Relaxed structures: CuInSiTe4

In CuInSiTe4, every In atom was replaced by Al or Ga. Each began in the structure of CuInSiTe4, and the atoms and the lattice relaxed within its symmetry.

CuInSiTe4 (I-4), relaxed in PBEsol (VASP):
{"group": "I-4", "cell": {"a": 6.155, "c": 11.218}, "sites": [["Cu", "2a", 0, 0, 0], ["In", "2b", 0, 0, 0.5], ["Si", "2d", 0, 0.5, 0.75], ["Te", "8g", 0.2278, 0.7643, 0.1394]]}

CuInSiTe4 (I-4), relaxed in PBEsol+D3(BJ) (SIESTA):
{"group": "I-4", "cell": {"a": 6.055, "c": 11.196}, "sites": [["Cu", "2a", 0, 0, 0], ["In", "2b", 0, 0, 0.5], ["Si", "2d", 0, 0.5, 0.75], ["Te", "8g", 0.2207, 0.7551, 0.1426]]}

CuAlSiTe4 (I-4), relaxed in PBEsol (VASP):
{"group": "I-4", "cell": {"a": 5.966, "c": 11.255}, "sites": [["Al", "2b", 0, 0, 0.5], ["Cu", "2a", 0, 0, 0], ["Si", "2d", 0, 0.5, 0.75], ["Te", "8g", 0.2351, 0.7473, 0.134]]}

CuAlSiTe4 (I-4), relaxed in r2SCAN (VASP):
{"group": "I-4", "cell": {"a": 6.064, "c": 11.32}, "sites": [["Al", "2b", 0, 0, 0.5], ["Cu", "2a", 0, 0, 0], ["Si", "2d", 0, 0.5, 0.75], ["Te", "8g", 0.244, 0.7519, 0.1318]]}

CuGaSiTe4 (I-4), relaxed in PBEsol (VASP):
{"group": "I-4", "cell": {"a": 5.948, "c": 11.249}, "sites": [["Cu", "2a", 0, 0, 0], ["Ga", "2b", 0, 0, 0.5], ["Si", "2d", 0, 0.5, 0.75], ["Te", "8g", 0.2334, 0.7461, 0.1347]]}

CuGaSiTe4 (I-4), relaxed in r2SCAN (VASP):
{"group": "I-4", "cell": {"a": 6.045, "c": 11.325}, "sites": [["Cu", "2a", 0, 0, 0], ["Ga", "2b", 0, 0, 0.5], ["Si", "2d", 0, 0.5, 0.75], ["Te", "8g", 0.2418, 0.7512, 0.1328]]}

CuGaSiTe4 (I-4), relaxed in PBEsol+D3(BJ) (SIESTA):
{"group": "I-4", "cell": {"a": 5.87, "c": 11.222}, "sites": [["Cu", "2a", 0, 0, 0], ["Ga", "2b", 0, 0, 0.5], ["Si", "2d", 0, 0.5, 0.75], ["Te", "8g", 0.2274, 0.7385, 0.1372]]}

CuGaSiTe4 (I-4), held on the lattice of CuInSiTe4, relaxed in HSE06 (VASP):
{"group": "I-4", "cell": {"a": 6.28, "c": 11.298}, "sites": [["Cu", "2a", 0, 0, 0], ["Ga", "2b", 0, 0, 0.5], ["Si", "2d", 0, 0.5, 0.75], ["Te", "8g", 0.2417, 0.2563, 0.8688]]}

CuGaSiTe4 (I-4), held on the lattice of CuInSiTe4, relaxed in PBEsol (VASP):
{"group": "I-4", "cell": {"a": 6.156, "c": 11.219}, "sites": [["Cu", "2a", 0, 0, 0], ["Ga", "2b", 0, 0, 0.5], ["Si", "2d", 0, 0.5, 0.75], ["Te", "8g", 0.2428, 0.7544, 0.1324]]}

CuGaSiTe4 (I-4), held on the lattice of CuInSiTe4, relaxed in r2SCAN (VASP):
{"group": "I-4", "cell": {"a": 6.25, "c": 11.343}, "sites": [["Cu", "2a", 0, 0, 0], ["Ga", "2b", 0, 0, 0.5], ["Si", "2d", 0, 0.5, 0.75], ["Te", "8g", 0.2416, 0.2509, 0.8694]]}
